Relaxed crystal structures

La2Rh2Ga (Cmce), relaxed in r2SCAN:
{"group": "Cmce", "cell": {"a": 5.969, "b": 10.304, "c": 7.172}, "sites": [["La", "8f", 0, 0.1603, 0.4107], ["Rh", "8e", 0.25, 0.4004, 0.25], ["Ga", "4a", 0, 0, 0]]}

La2Co2Ga (C2/c), relaxed in r2SCAN:
{"group": "C2/c", "cell": {"a": 9.406, "b": 5.721, "c": 7.878, "beta": 105.29}, "sites": [["La", "8f", 0.356, 0.1519, 0.3528], ["Co", "8f", 0.1424, 0.1481, 0.01], ["Ga", "4e", 0, 0.1265, 0.25]]}

Y2Co2Ga (Immm), no spin, relaxed in r2SCAN:
{"group": "Immm", "cell": {"a": 4.059, "b": 5.371, "c": 8.314}, "sites": [["Y", "4j", 0.5, 0, 0.2923], ["Co", "4h", 0, 0.2097, 0.5], ["Ga", "2a", 0, 0, 0]]}

La2Ir2Ga (Cmce), relaxed in r2SCAN:
{"group": "Cmce", "cell": {"a": 5.961, "b": 9.875, "c": 7.534}, "sites": [["La", "8f", 0, 0.1631, 0.4041], ["Ir", "8e", 0.25, 0.4084, 0.25], ["Ga", "4a", 0, 0, 0]]}

La2Ir2Al (Cmce), relaxed in r2SCAN:
{"group": "Cmce", "cell": {"a": 5.979, "b": 10.128, "c": 7.376}, "sites": [["La", "8f", 0, 0.1632, 0.4079], ["Ir", "8e", 0.25, 0.4087, 0.25], ["Al", "4a", 0, 0, 0]]}

La2Ir2Al (C2/c), relaxed in r2SCAN:
{"group": "C2/c", "cell": {"a": 10.195, "b": 5.771, "c": 7.817, "beta": 103.39}, "sites": [["La", "8f", 0.3528, 0.1454, 0.3525], ["Ir", "8f", 0.1321, 0.1354, 0.0065], ["Al", "4e", 0, 0.113, 0.25]]}

Y2Ir2Al (C2/c), relaxed in r2SCAN:
{"group": "C2/c", "cell": {"a": 10.042, "b": 5.472, "c": 7.619, "beta": 103.46}, "sites": [["Y", "8f", 0.3536, 0.1464, 0.3522], ["Ir", "8f", 0.1337, 0.1423, 0.0071], ["Al", "4e", 0, 0.1186, 0.25]]}

Sc2Ir2Al (C2/c), relaxed in r2SCAN:
{"group": "C2/c", "cell": {"a": 9.773, "b": 5.13, "c": 7.478, "beta": 106.38}, "sites": [["Sc", "8f", 0.354, 0.155, 0.3505], ["Ir", "8f", 0.1335, 0.1499, 0.0115], ["Al", "4e", 0, 0.141, 0.25]]}

Y2Ir2Al (Immm), relaxed in PBEsol:
{"group": "Immm", "cell": {"a": 4.072, "b": 5.748, "c": 8.417}, "sites": [["Y", "4j", 0.5, 0, 0.3005], ["Ir", "4h", 0, 0.2391, 0.5], ["Al", "2a", 0, 0, 0]]}

La2Rh2Al (C2/c), relaxed in PBEsol:
{"group": "C2/c", "cell": {"a": 10.081, "b": 5.7, "c": 7.75, "beta": 105.27}, "sites": [["La", "8f", 0.3523, 0.1438, 0.3503], ["Rh", "8f", 0.1308, 0.1338, 0.0099], ["Al", "4e", 0, 0.1237, 0.25]]}

La2Rh2Ga (C2/c), relaxed in r2SCAN:
{"group": "C2/c", "cell": {"a": 10.203, "b": 5.66, "c": 7.927, "beta": 105.8}, "sites": [["La", "8f", 0.3535, 0.1547, 0.3513], ["Rh", "8f", 0.1299, 0.1354, 0.0106], ["Ga", "4e", 0, 0.1349, 0.25]]}

Y2Rh2Al (C2/c), relaxed in r2SCAN:
{"group": "C2/c", "cell": {"a": 10.111, "b": 5.462, "c": 7.525, "beta": 104.04}, "sites": [["Y", "8f", 0.3527, 0.1448, 0.3509], ["Rh", "8f", 0.1313, 0.1369, 0.0063], ["Al", "4e", 0, 0.1298, 0.25]]}

La2Rh2Ga (Immm), relaxed in r2SCAN:
{"group": "Immm", "cell": {"a": 4.318, "b": 5.926, "c": 8.622}, "sites": [["La", "4j", 0.5, 0, 0.3005], ["Rh", "4h", 0, 0.252, 0.5], ["Ga", "2a", 0, 0, 0]]}

La2Rh2Ga (P4/mbm), relaxed in r2SCAN:
{"group": "P4/mbm", "cell": {"a": 7.399, "c": 4.039}, "sites": [["La", "4h", 0.1762, 0.6762, 0.5], ["Rh", "4g", 0.3634, 0.8634, 0], ["Ga", "2a", 0, 0, 0]]}
